Relaxed structures from a DFT study of these cases:
- the reaction SiMe2(NMe2)2 → SiMe2(NMe2)* + NMe2* (SiMe2(NMe2)2 = bis(dimethylamino)dimethylsilane) on amorphous Ta2O5 with 4.7 OH per nm²
- the reaction O-H* + SiMe2(NMe2)2 → O-SiMe2(NMe2)* + HNMe2 (SiMe2(NMe2)2 = bis(dimethylamino)dimethylsilane) on amorphous Ta2O5 with 4.7 OH per nm²
- bis(dimethylamino)dimethylsilane adsorbed on amorphous Ta2O5 with 4.7 OH per nm²
- the reaction SiMe2(NMe2)2 → SiC6H18N2(H)* (in which the surface's O-H bond parts, with what it took from the surface in brackets; SiMe2(NMe2)2 = bis(dimethylamino)dimethylsilane) on amorphous Ta2O5 with 4.7 OH per nm²

They can include metastable forms and reference structures, such as a clean host or a free molecule. Learned potentials proposed many of the starting structures, and made any amorphous part.

A slab (C6H30N2O66SiTa24), relaxed in r2SCAN+rVV10 with the first 49 atoms held:
129
Lattice="11.1278 0 0 -0.443 11.4116 0 0 0 35" pbc="T T F"
H 3.724 9.519 6
H 2.882 7.387 6.176
O 2.842 9.295 6.318
O 2.924 6.495 6.567
H 0.595 9.244 6.573
H 1.854 0.684 7.546
O 0.745 9.534 7.479
H 6.773 5.905 7.679
O 9.882 7.999 7.74
O 7.698 6.181 7.752
O 4.599 10.292 7.785
O 2.536 0.328 8.125
O 4.84 5.154 8.054
Ta 2.679 9.712 8.248
Ta 3.183 6.081 8.387
O 7.596 0.341 8.471
O 9.711 10.951 8.577
H 5.228 4.592 8.747
O 1.61 5.16 8.701
O 10.525 2.332 8.774
O 10.202 5.142 8.752
Ta 9.133 6.652 8.841
O 3.209 7.957 8.753
Ta 5.841 0.005 9.033
O 1.934 2.64 8.963
Ta 10.502 9.309 9.037
O 4.866 1.625 9.154
Ta 9.224 1.087 9.33
Ta 0.372 3.85 9.551
O 7.918 2.576 9.663
O 1.227 9.526 9.707
Ta 3.028 1.444 9.814
O 8.508 8.423 9.819
O 3.427 10.754 9.916
O -0.254 7.551 10.128
O 3.652 5.792 10.381
O 8.093 5.994 10.474
O 5.946 4.169 10.618
O 5.814 10.594 10.649
Ta 7.89 4.029 10.814
O 9.86 3.814 10.904
O 9.649 0.663 11.041
O 5.704 8.032 10.97
O 10.435 9.963 11.014
O 1.763 1.004 11.234
O 3.557 2.826 11.165
O 1.224 3.877 11.188
Ta 7.494 7.897 11.373
O 2.809 8.551 11.393
Ta 0.814 8.432 11.545
Ta 4.333 4.616 11.551
Ta 4.349 9.566 11.654
Ta -0.201 11.405 12.208
O 1.226 6.763 12.416
O -0.045 2.034 12.539
O 7.727 9.412 12.456
O 8.014 3.527 12.592
Ta 1.965 2.688 12.703
O 10.21 8.109 12.73
O 0.979 9.963 12.734
O 3.678 11.142 12.662
O 5.389 5.493 12.895
Ta 10.057 3.599 12.955
O 2.943 4.575 12.958
O 9.969 5.44 12.977
O 7.706 6.819 13.006
O 4.871 8.964 13.345
O 1.593 0.843 13.697
O 9.741 11.11 13.712
O 3.525 2.27 13.764
O 0.799 3.934 13.8
Ta 1.772 5.831 14
Ta 9.677 7.007 14.086
Ta 8.252 10.12 14.144
O 3.141 7.099 14.189
O 6.8 11.303 14.242
Ta 3.389 0.378 14.273
Ta 6.526 5.91 14.321
O 9.447 3.14 14.739
O 0.176 6.653 14.916
O 8.666 8.452 14.983
Ta 4.078 8.467 15.126
O 2.969 9.995 15.066
O 8.373 5.647 15.158
O 6.333 4.239 15.264
O 5.727 7.194 15.298
O 4.954 0.744 15.444
H 1.233 2.671 15.552
H 0.273 1.204 15.712
H 0.069 10.245 15.67
O 2.294 5.276 15.841
Ta 8.078 3.75 15.864
Ta 6.63 0.305 16.065
O 5.504 9.647 16.125
C 1.016 1.83 16.204
O 8.085 10.697 16.177
O 7.455 2.004 16.274
H 1.648 4.85 16.41
N 2.264 1.074 16.488
H 3.44 2.842 16.504
H 1.031 9.008 16.463
H 6.174 9.04 16.464
C 0.395 9.876 16.645
H 3.019 6.807 16.702
O 3.379 7.717 16.74
H 8.412 10.132 16.881
H 0.596 2.228 17.136
C 3.161 2.035 17.185
H 10.65 9.529 17.202
H 4.066 1.543 17.53
O 8.636 4.209 17.616
Si 1.353 11.139 17.622
H 10.164 0.281 17.708
H 3.597 10.155 17.654
O 6.454 0.121 17.981
H 2.644 2.474 18.05
H 8.553 3.624 18.373
C 2.893 10.476 18.419
H 5.561 10.808 18.422
C 10.487 0.54 18.715
N 0.782 0.338 18.883
H 10.212 1.595 18.875
H 2.641 9.598 19.017
H 3.383 11.209 19.061
H 9.462 11.356 19.434
C 1.247 0.836 20.16
H 2.306 0.633 20.301
H 1.096 1.922 20.254
H 0.701 0.359 20.985

A slab (C6H30N2O66SiTa24), relaxed in r2SCAN+rVV10 with the first 49 atoms held:
129
Lattice="11.1278 0 0 -0.443 11.4116 0 0 0 35" pbc="T T F"
H 3.724 9.519 6
H 2.882 7.387 6.176
O 2.842 9.295 6.318
O 2.924 6.495 6.567
H 0.595 9.244 6.573
H 1.854 0.684 7.546
O 0.745 9.534 7.479
H 6.773 5.905 7.679
O 9.882 7.999 7.74
O 7.698 6.181 7.752
O 4.599 10.292 7.785
O 2.536 0.328 8.125
O 4.84 5.154 8.054
Ta 2.679 9.712 8.248
Ta 3.183 6.081 8.387
O 7.596 0.341 8.471
O 9.711 10.951 8.577
H 5.228 4.592 8.747
O 1.61 5.16 8.701
O 10.525 2.332 8.774
O 10.202 5.142 8.752
Ta 9.133 6.652 8.841
O 3.209 7.957 8.753
Ta 5.841 0.005 9.033
O 1.934 2.64 8.963
Ta 10.502 9.309 9.037
O 4.866 1.625 9.154
Ta 9.224 1.087 9.33
Ta 0.372 3.85 9.551
O 7.918 2.576 9.663
O 1.227 9.526 9.707
Ta 3.028 1.444 9.814
O 8.508 8.423 9.819
O 3.427 10.754 9.916
O -0.254 7.551 10.128
O 3.652 5.792 10.381
O 8.093 5.994 10.474
O 5.946 4.169 10.618
O 5.814 10.594 10.649
Ta 7.89 4.029 10.814
O 9.86 3.814 10.904
O 9.649 0.663 11.041
O 5.704 8.032 10.97
O 10.435 9.963 11.014
O 1.763 1.004 11.234
O 3.557 2.826 11.165
O 1.224 3.877 11.188
Ta 7.494 7.897 11.373
O 2.809 8.551 11.393
Ta 0.811 8.423 11.546
Ta 4.329 4.61 11.552
Ta 4.376 9.515 11.603
Ta -0.209 11.407 12.213
O 1.213 6.754 12.394
O 7.714 9.413 12.456
O 3.748 11.214 12.486
O -0.05 2.037 12.56
O 8.005 3.505 12.586
Ta 1.941 2.723 12.716
O 10.201 8.108 12.714
O 0.998 9.989 12.72
O 2.917 4.596 12.948
O 5.377 5.483 12.91
Ta 10.031 3.598 12.983
O 9.955 5.438 12.977
O 7.686 6.831 13.001
O 4.826 9.035 13.341
O 3.555 2.279 13.684
O 9.706 11.116 13.697
O 1.606 0.879 13.775
O 0.787 3.928 13.847
Ta 1.763 5.844 14.017
Ta 3.453 0.361 14.057
Ta 9.649 7.017 14.073
O 3.061 7.203 14.162
Ta 8.206 10.15 14.15
O 6.7 11.275 14.226
Ta 6.474 5.968 14.35
O 9.396 3.213 14.763
O 0.154 6.663 14.904
O 8.662 8.488 14.973
O 2.865 10.075 15.019
O 8.332 5.697 15.146
Ta 3.98 8.548 15.128
O 5.66 7.295 15.257
O 4.81 0.77 15.43
O 6.25 4.383 15.399
O 2.395 5.312 15.776
Ta 8.019 3.803 15.911
Ta 6.519 0.351 16.032
O 7.326 2.036 16.156
H -0.01 2.3 16.167
O 5.391 9.7 16.151
O 7.992 10.755 16.167
H 2.484 2.011 16.417
H 6.081 9.092 16.445
H 2.169 4.64 16.462
H 3.869 3.087 16.562
H 2.988 6.841 16.641
O 3.325 7.758 16.737
H 0.074 5.233 16.79
H 8.375 10.293 16.916
H 0.485 0.918 17.139
C 3.101 2.557 17.132
C -0.04 1.877 17.173
H 10.042 1.662 17.412
O 8.555 4.143 17.629
H 3.6 1.836 17.794
C -0.035 5.572 17.818
N 2.267 3.514 17.866
H 10.241 6.255 17.855
O 6.341 0.192 17.951
H 9.503 4.149 18.136
H 0.87 6.121 18.093
H 3.798 4.922 18.187
H 5.485 10.838 18.356
Si 0.718 2.978 18.454
N 10.832 4.427 18.71
C 3.082 4.33 18.766
H 2.454 5.022 19.332
H 3.647 3.715 19.479
H 1.483 1.205 19.948
C 0.849 2.086 20.086
C 10.556 4.884 20.076
H 9.706 5.571 20.056
H 11.006 1.733 20.442
H 0.283 5.413 20.514
H 10.299 4.043 20.717
H 1.299 2.696 20.872

A slab (C6H30N2O66SiTa24), relaxed in r2SCAN+rVV10 with the first 49 atoms held:
129
Lattice="11.1278 0 0 -0.443 11.4116 0 0 0 35" pbc="T T F"
H 3.724 9.519 6
H 2.882 7.387 6.176
O 2.842 9.295 6.318
O 2.924 6.495 6.567
H 0.595 9.244 6.573
H 1.854 0.684 7.546
O 0.745 9.534 7.479
H 6.773 5.905 7.679
O 9.882 7.999 7.74
O 7.698 6.181 7.752
O 4.599 10.292 7.785
O 2.536 0.328 8.125
O 4.84 5.154 8.054
Ta 2.679 9.712 8.248
Ta 3.183 6.081 8.387
O 7.596 0.341 8.471
O 9.711 10.951 8.577
H 5.228 4.592 8.747
O 1.61 5.16 8.701
O 10.525 2.332 8.774
O 10.202 5.142 8.752
Ta 9.133 6.652 8.841
O 3.209 7.957 8.753
Ta 5.841 0.005 9.033
O 1.934 2.64 8.963
Ta 10.502 9.309 9.037
O 4.866 1.625 9.154
Ta 9.224 1.087 9.33
Ta 0.372 3.85 9.551
O 7.918 2.576 9.663
O 1.227 9.526 9.707
Ta 3.028 1.444 9.814
O 8.508 8.423 9.819
O 3.427 10.754 9.916
O -0.254 7.551 10.128
O 3.652 5.792 10.381
O 8.093 5.994 10.474
O 5.946 4.169 10.618
O 5.814 10.594 10.649
Ta 7.89 4.029 10.814
O 9.86 3.814 10.904
O 9.649 0.663 11.041
O 5.704 8.032 10.97
O 10.435 9.963 11.014
O 1.763 1.004 11.234
O 3.557 2.826 11.165
O 1.224 3.877 11.188
Ta 7.494 7.897 11.373
O 2.809 8.551 11.393
Ta 0.811 8.429 11.542
Ta 4.326 4.613 11.553
Ta 4.381 9.508 11.609
Ta -0.211 11.403 12.22
O 1.218 6.759 12.401
O 7.7 9.397 12.47
O 3.772 11.202 12.51
O -0.042 2.03 12.558
O 8.011 3.507 12.588
Ta 1.954 2.713 12.714
O 10.199 8.092 12.699
O 0.985 9.977 12.732
O 5.366 5.521 12.891
Ta 10.04 3.589 12.973
O 2.92 4.593 12.951
O 9.961 5.426 13.001
O 7.692 6.811 12.998
O 4.818 8.988 13.342
O 3.568 2.279 13.685
O 9.691 11.119 13.695
O 1.627 0.868 13.751
O 0.793 3.918 13.845
Ta 1.738 5.837 14.011
Ta 3.479 0.367 14.077
Ta 9.647 7.027 14.072
O 3.074 7.139 14.211
Ta 8.179 10.174 14.176
O 6.656 11.29 14.197
Ta 6.479 5.96 14.33
O 9.406 3.158 14.754
O 0.148 6.684 14.91
O 8.637 8.48 14.942
O 2.89 10.054 15.001
Ta 3.993 8.522 15.138
O 8.33 5.682 15.168
O 6.278 4.296 15.267
O 5.659 7.252 15.285
O 4.827 0.771 15.452
O 2.319 5.286 15.824
Ta 8.022 3.783 15.857
H 0.534 10.853 15.93
Ta 6.548 0.334 16.041
O 5.4 9.687 16.143
O 7.374 2.033 16.222
O 7.964 10.728 16.153
H 1.843 4.609 16.311
H 10.997 0.738 16.393
H 1.609 1.02 16.436
H 6.098 9.102 16.465
C 0.827 0.272 16.632
H 2.95 6.878 16.742
O 3.303 7.79 16.76
H 8.475 10.298 16.964
H 10.774 8.837 17.088
H 9.373 7.783 17.325
O 8.551 4.21 17.622
H 1.915 9.728 17.731
H 9.427 1.454 17.809
C 10.011 8.53 17.803
O 6.305 0.173 17.956
N 0.449 11.249 18.015
H 2.542 11.338 18.114
N 9.194 9.685 18.215
H 8.66 3.54 18.305
C 1.728 10.631 18.327
H 5.368 10.851 18.33
H 7.413 8.577 18.434
H 10.507 8.054 18.659
C 9.526 1.129 18.847
Si 10.155 11.017 18.927
C 8.06 9.234 19.028
H 8.516 0.964 19.228
H 10.004 1.925 19.425
H 7.469 10.089 19.358
H 1.782 10.364 19.383
H 8.386 8.663 19.906
C 10.582 10.579 20.688
H -0.085 9.593 20.776
H 0.145 11.31 21.114
H 9.681 10.578 21.306

A slab (C6H30N2O66SiTa24), relaxed in r2SCAN+rVV10 with the first 49 atoms held:
129
Lattice="11.1278 0 0 -0.443 11.4116 0 0 0 35" pbc="T T F"
H 3.724 9.519 6
H 2.882 7.387 6.176
O 2.842 9.295 6.318
O 2.924 6.495 6.567
H 0.595 9.244 6.573
H 1.854 0.684 7.546
O 0.745 9.534 7.479
H 6.773 5.905 7.679
O 9.882 7.999 7.74
O 7.698 6.181 7.752
O 4.599 10.292 7.785
O 2.536 0.328 8.125
O 4.84 5.154 8.054
Ta 2.679 9.712 8.248
Ta 3.183 6.081 8.387
O 7.596 0.341 8.471
O 9.711 10.951 8.577
H 5.228 4.592 8.747
O 1.61 5.16 8.701
O 10.525 2.332 8.774
O 10.202 5.142 8.752
Ta 9.133 6.652 8.841
O 3.209 7.957 8.753
Ta 5.841 0.005 9.033
O 1.934 2.64 8.963
Ta 10.502 9.309 9.037
O 4.866 1.625 9.154
Ta 9.224 1.087 9.33
Ta 0.372 3.85 9.551
O 7.918 2.576 9.663
O 1.227 9.526 9.707
Ta 3.028 1.444 9.814
O 8.508 8.423 9.819
O 3.427 10.754 9.916
O -0.254 7.551 10.128
O 3.652 5.792 10.381
O 8.093 5.994 10.474
O 5.946 4.169 10.618
O 5.814 10.594 10.649
Ta 7.89 4.029 10.814
O 9.86 3.814 10.904
O 9.649 0.663 11.041
O 5.704 8.032 10.97
O 10.435 9.963 11.014
O 1.763 1.004 11.234
O 3.557 2.826 11.165
O 1.224 3.877 11.188
Ta 7.494 7.897 11.373
O 2.809 8.551 11.393
Ta 0.825 8.424 11.543
Ta 4.33 4.614 11.551
Ta 4.347 9.577 11.654
Ta -0.195 11.399 12.208
O 1.233 6.735 12.379
O -0.049 2.027 12.54
O 7.742 9.406 12.46
O 8.009 3.532 12.59
Ta 1.959 2.69 12.705
O 0.989 9.963 12.727
O 3.68 11.157 12.661
O 10.247 8.107 12.763
Ta 10.056 3.594 12.949
O 5.4 5.467 12.905
O 2.936 4.589 12.953
O 9.969 5.441 12.98
O 7.722 6.822 13.011
O 4.885 8.982 13.34
O 1.604 0.848 13.697
O 9.75 11.102 13.714
O 3.517 2.3 13.787
O 0.784 3.933 13.782
Ta 1.748 5.834 13.997
Ta 9.687 6.996 14.097
O 3.057 7.203 14.151
Ta 8.261 10.115 14.152
Ta 3.403 0.397 14.281
Ta 6.542 5.902 14.321
O 6.825 11.311 14.25
O 9.426 3.137 14.727
O 0.193 6.608 14.952
O 8.673 8.438 14.99
Ta 4.059 8.48 15.106
O 2.971 10.024 15.076
O 8.383 5.647 15.169
O 6.343 4.244 15.294
O 5.695 7.173 15.271
O 4.988 0.761 15.422
H 1.402 2.792 15.632
H 0.362 1.362 15.69
O 2.442 5.177 15.738
H 0 10.347 15.66
H 3.255 4.665 15.782
Ta 8.089 3.728 15.888
Ta 6.644 0.297 16.08
O 5.512 9.644 16.102
C 1.123 1.927 16.226
O 8.09 10.687 16.185
O 7.469 1.996 16.328
H 0.995 9.078 16.359
N 2.322 1.088 16.497
H 6.169 9.034 16.46
H 3.66 2.73 16.563
C 0.36 9.932 16.603
H 3.02 6.823 16.719
O 3.391 7.724 16.737
H 8.438 10.151 16.902
C 3.266 1.967 17.236
H 0.705 2.303 17.165
H 10.637 9.555 17.175
H 10.165 0.352 17.631
H 4.107 1.401 17.626
O 8.716 4.215 17.604
Si 1.334 11.158 17.611
H 3.574 10.161 17.666
H 9.166 5.038 17.81
O 6.417 0.085 17.981
H 2.751 2.465 18.067
C 2.836 10.424 18.422
H 5.525 10.771 18.42
C 10.466 0.616 18.644
N 0.755 0.379 18.847
H 10.209 1.675 18.784
H 2.555 9.5 18.93
H 3.299 11.093 19.148
H 9.856 0.038 19.353
C 1.21 0.921 20.11
H 1.059 2.009 20.163
H 2.268 0.721 20.269
H 0.656 0.475 20.947

A slab (C6H30N2O66SiTa24), relaxed in r2SCAN+rVV10 with the first 49 atoms held:
129
Lattice="11.1278 0 0 -0.443 11.4116 0 0 0 35" pbc="T T F"
H 3.724 9.519 6
H 2.882 7.387 6.176
O 2.842 9.295 6.318
O 2.924 6.495 6.567
H 0.595 9.244 6.573
H 1.854 0.684 7.546
O 0.745 9.534 7.479
H 6.773 5.905 7.679
O 9.882 7.999 7.74
O 7.698 6.181 7.752
O 4.599 10.292 7.785
O 2.536 0.328 8.125
O 4.84 5.154 8.054
Ta 2.679 9.712 8.248
Ta 3.183 6.081 8.387
O 7.596 0.341 8.471
O 9.711 10.951 8.577
H 5.228 4.592 8.747
O 1.61 5.16 8.701
O 10.525 2.332 8.774
O 10.202 5.142 8.752
Ta 9.133 6.652 8.841
O 3.209 7.957 8.753
Ta 5.841 0.005 9.033
O 1.934 2.64 8.963
Ta 10.502 9.309 9.037
O 4.866 1.625 9.154
Ta 9.224 1.087 9.33
Ta 0.372 3.85 9.551
O 7.918 2.576 9.663
O 1.227 9.526 9.707
Ta 3.028 1.444 9.814
O 8.508 8.423 9.819
O 3.427 10.754 9.916
O -0.254 7.551 10.128
O 3.652 5.792 10.381
O 8.093 5.994 10.474
O 5.946 4.169 10.618
O 5.814 10.594 10.649
Ta 7.89 4.029 10.814
O 9.86 3.814 10.904
O 9.649 0.663 11.041
O 5.704 8.032 10.97
O 10.435 9.963 11.014
O 1.763 1.004 11.234
O 3.557 2.826 11.165
O 1.224 3.877 11.188
Ta 7.494 7.897 11.373
O 2.809 8.551 11.393
Ta 4.332 4.614 11.549
Ta 0.816 8.44 11.543
Ta 4.357 9.558 11.649
Ta 0.226 -0.001 12.213
O 1.236 6.772 12.419
O -0.042 2.033 12.53
O 7.723 9.409 12.46
O 8.007 3.542 12.591
Ta 1.974 2.674 12.714
O 10.218 8.105 12.723
O 0.978 9.982 12.734
O 3.669 11.126 12.658
O 5.394 5.503 12.876
Ta 10.059 3.596 12.952
O 2.952 4.545 12.971
O 9.991 5.436 12.987
O 7.725 6.816 12.998
O 4.92 8.947 13.321
O 3.528 2.209 13.744
O 9.693 11.115 13.69
O 1.549 0.86 13.77
O 0.806 3.922 13.811
Ta 1.766 5.818 13.99
O 3.203 7.022 14.146
Ta 9.681 7.013 14.083
Ta 8.216 10.126 14.155
Ta 3.347 0.303 14.268
Ta 6.545 5.895 14.298
O 6.726 11.277 14.251
O 9.408 3.109 14.706
O 0.182 6.682 14.908
O 2.961 9.877 14.917
O 8.679 8.468 14.982
O 8.378 5.623 15.148
Ta 4.106 8.399 15.085
O 6.318 4.223 15.225
O 5.779 7.184 15.292
O 4.844 0.698 15.504
H 0.236 0.048 15.819
H 0.969 3.062 15.773
Ta 8.046 3.721 15.842
O 2.261 5.345 15.848
H 0.74 9.964 15.826
Ta 6.558 0.281 16.065
O 5.477 9.625 16.128
O 7.39 1.985 16.246
H 3.656 3.198 16.237
O 8.057 10.732 16.173
H 1.618 4.933 16.431
C 0.478 10.853 16.406
H 10.825 2.114 16.49
H 6.144 9.03 16.492
N 2.148 0.212 16.72
C 0.584 2.707 16.724
H 2.99 6.792 16.664
O 3.407 7.681 16.711
H 8.425 10.227 16.902
H 5.044 2.749 17.225
H 2.738 9.821 17.161
C 4.049 3.206 17.253
H 0.247 3.561 17.32
H -0.023 10.518 17.325
O 8.553 4.182 17.609
H 4.167 4.254 17.553
C 2.554 10.792 17.607
Si 1.762 1.679 17.703
H 3.497 11.302 17.792
O 6.443 0.087 17.988
N 3.186 2.491 18.178
H 8.472 3.591 18.362
H 5.657 10.729 18.444
H 2.057 10.608 18.567
H 10.977 0.761 18.965
C 0.821 1.175 19.246
H 4.746 1.815 19.431
C 3.795 2.365 19.486
H 0.626 2.075 19.836
H 1.311 0.454 19.9
H 4.012 3.356 19.908
H 3.139 1.844 20.182

A slab (C6H30N2O66SiTa24), relaxed in r2SCAN+rVV10 with the first 49 atoms held:
129
Lattice="11.1278 0 0 -0.443 11.4116 0 0 0 35" pbc="T T F"
H 3.724 9.519 6
H 2.882 7.387 6.176
O 2.842 9.295 6.318
O 2.924 6.495 6.567
H 0.595 9.244 6.573
H 1.854 0.684 7.546
O 0.745 9.534 7.479
H 6.773 5.905 7.679
O 9.882 7.999 7.74
O 7.698 6.181 7.752
O 4.599 10.292 7.785
O 2.536 0.328 8.125
O 4.84 5.154 8.054
Ta 2.679 9.712 8.248
Ta 3.183 6.081 8.387
O 7.596 0.341 8.471
O 9.711 10.951 8.577
H 5.228 4.592 8.747
O 1.61 5.16 8.701
O 10.525 2.332 8.774
O 10.202 5.142 8.752
Ta 9.133 6.652 8.841
O 3.209 7.957 8.753
Ta 5.841 0.005 9.033
O 1.934 2.64 8.963
Ta 10.502 9.309 9.037
O 4.866 1.625 9.154
Ta 9.224 1.087 9.33
Ta 0.372 3.85 9.551
O 7.918 2.576 9.663
O 1.227 9.526 9.707
Ta 3.028 1.444 9.814
O 8.508 8.423 9.819
O 3.427 10.754 9.916
O -0.254 7.551 10.128
O 3.652 5.792 10.381
O 8.093 5.994 10.474
O 5.946 4.169 10.618
O 5.814 10.594 10.649
Ta 7.89 4.029 10.814
O 9.86 3.814 10.904
O 9.649 0.663 11.041
O 5.704 8.032 10.97
O 10.435 9.963 11.014
O 1.763 1.004 11.234
O 3.557 2.826 11.165
O 1.224 3.877 11.188
Ta 7.494 7.897 11.373
O 2.809 8.551 11.393
Ta 0.821 8.42 11.54
Ta 4.321 4.609 11.552
Ta 4.384 9.514 11.601
Ta -0.197 11.391 12.222
O 1.231 6.737 12.386
O 7.719 9.367 12.478
O 3.82 11.232 12.494
O -0.033 2.014 12.578
O 8.006 3.497 12.579
Ta 1.953 2.717 12.72
O 10.24 8.086 12.729
O 0.991 9.968 12.734
O 5.369 5.499 12.899
Ta 10.041 3.582 12.956
O 2.908 4.622 12.951
O 9.951 5.423 12.989
O 7.696 6.798 13.006
O 4.817 8.994 13.337
O 3.59 2.35 13.706
O 9.716 11.126 13.704
O 1.696 0.882 13.765
O 0.773 3.92 13.818
Ta 1.71 5.844 14.024
Ta 3.594 0.438 14.077
Ta 9.628 7.012 14.064
O 6.652 11.295 14.126
O 2.959 7.263 14.232
Ta 8.184 10.208 14.206
Ta 6.479 5.948 14.331
O 9.376 3.185 14.733
O 8.651 8.463 14.945
O 0.133 6.621 14.951
O 2.92 10.132 15.013
Ta 3.982 8.572 15.118
O 8.32 5.688 15.19
O 6.281 4.271 15.27
O 5.592 7.202 15.272
O 4.959 0.803 15.406
H 0.278 1.638 15.743
O 2.421 5.166 15.744
H 0.055 9.017 15.739
H 3.181 4.577 15.788
H 0.344 10.768 15.771
Ta 8.02 3.769 15.879
Ta 6.686 0.295 16.05
O 5.472 9.666 16.09
O 8.016 10.759 16.101
O 7.445 2.028 16.332
H 6.149 9.059 16.413
C 0.276 9.869 16.378
H 2.571 0.903 16.586
C 0.056 1.969 16.764
H 0.281 3.039 16.822
H 2.974 6.988 16.802
O 3.304 7.902 16.801
H 10.117 1.825 16.939
H 1.226 9.682 16.878
H 9.447 10.356 16.903
H 9.527 8.096 17.256
N 10.322 10.035 17.395
C 2.261 1.352 17.54
H 2.546 2.408 17.513
O 8.597 4.272 17.62
N 0.832 1.226 17.753
H 9.004 5.126 17.786
O 6.3 0.113 17.939
C 9.976 8.732 18.018
H 2.831 0.861 18.328
H 5.385 10.769 18.293
H -0.246 8.267 18.405
H 8.876 0.766 18.632
Si -0.341 11.379 18.617
H 9.262 8.891 18.825
H 1.659 10.044 19.265
C 9.61 0.442 19.372
C 0.853 10.569 19.782
H 8.717 11.025 19.924
H 9.761 1.264 20.074
H 0.343 9.851 20.428
H 1.308 11.323 20.428

A slab (H12O66Ta24), relaxed in r2SCAN+rVV10 with the first 49 atoms held:
102
Lattice="11.1278 0 0 -0.443 11.4116 0 0 0 35" pbc="T T F"
H 3.724 9.519 6
H 2.882 7.387 6.176
O 2.842 9.295 6.318
O 2.924 6.495 6.567
H 0.595 9.244 6.573
H 1.854 0.684 7.546
O 0.745 9.534 7.479
H 6.773 5.905 7.679
O 9.882 7.999 7.74
O 7.698 6.181 7.752
O 4.599 10.292 7.785
O 2.536 0.328 8.125
O 4.84 5.154 8.054
Ta 2.679 9.712 8.248
Ta 3.183 6.081 8.387
O 7.596 0.341 8.471
O 9.711 10.951 8.577
H 5.228 4.592 8.747
O 1.61 5.16 8.701
O 10.525 2.332 8.774
O 10.202 5.142 8.752
Ta 9.133 6.652 8.841
O 3.209 7.957 8.753
Ta 5.841 0.005 9.033
O 1.934 2.64 8.963
Ta 10.502 9.309 9.037
O 4.866 1.625 9.154
Ta 9.224 1.087 9.33
Ta 0.372 3.85 9.551
O 7.918 2.576 9.663
O 1.227 9.526 9.707
Ta 3.028 1.444 9.814
O 8.508 8.423 9.819
O 3.427 10.754 9.916
O -0.254 7.551 10.128
O 3.652 5.792 10.381
O 8.093 5.994 10.474
O 5.946 4.169 10.618
O 5.814 10.594 10.649
Ta 7.89 4.029 10.814
O 9.86 3.814 10.904
O 9.649 0.663 11.041
O 5.704 8.032 10.97
O 10.435 9.963 11.014
O 1.763 1.004 11.234
O 3.557 2.826 11.165
O 1.224 3.877 11.188
Ta 7.494 7.897 11.373
O 2.809 8.551 11.393
Ta 0.811 8.426 11.545
Ta 4.327 4.612 11.552
Ta 4.377 9.512 11.611
Ta -0.207 11.403 12.217
O 1.216 6.757 12.4
O 7.701 9.409 12.468
O 3.765 11.204 12.513
O -0.04 2.03 12.562
O 8.01 3.507 12.584
Ta 1.954 2.716 12.716
O 10.201 8.1 12.714
O 0.993 9.982 12.725
O 2.919 4.596 12.948
O 5.372 5.517 12.888
Ta 10.042 3.594 12.972
O 9.955 5.432 12.996
O 7.694 6.826 13.001
O 4.823 8.997 13.341
O 3.571 2.283 13.683
O 9.699 11.11 13.692
O 1.627 0.87 13.769
O 0.792 3.924 13.841
Ta 1.747 5.84 14.015
Ta 3.474 0.372 14.082
Ta 9.651 7.022 14.083
O 3.062 7.161 14.213
Ta 8.193 10.16 14.161
Ta 6.485 5.957 14.328
O 6.702 11.308 14.255
O 9.393 3.176 14.746
O 0.148 6.663 14.916
O 8.655 8.491 14.971
O 2.9 10.067 15.013
Ta 3.997 8.531 15.145
O 8.331 5.691 15.165
O 6.29 4.292 15.264
O 5.661 7.249 15.274
O 4.824 0.787 15.468
O 2.354 5.268 15.807
Ta 8.022 3.772 15.875
Ta 6.525 0.349 16.079
O 5.424 9.69 16.125
O 7.997 10.759 16.178
O 7.364 2.042 16.274
H 1.947 4.536 16.275
H 6.1 9.094 16.471
H 2.996 6.878 16.773
O 3.343 7.79 16.767
H 8.414 10.337 16.933
O 8.6 4.25 17.605
H 8.933 5.106 17.882
O 6.332 0.137 17.972
H 5.464 10.823 18.432
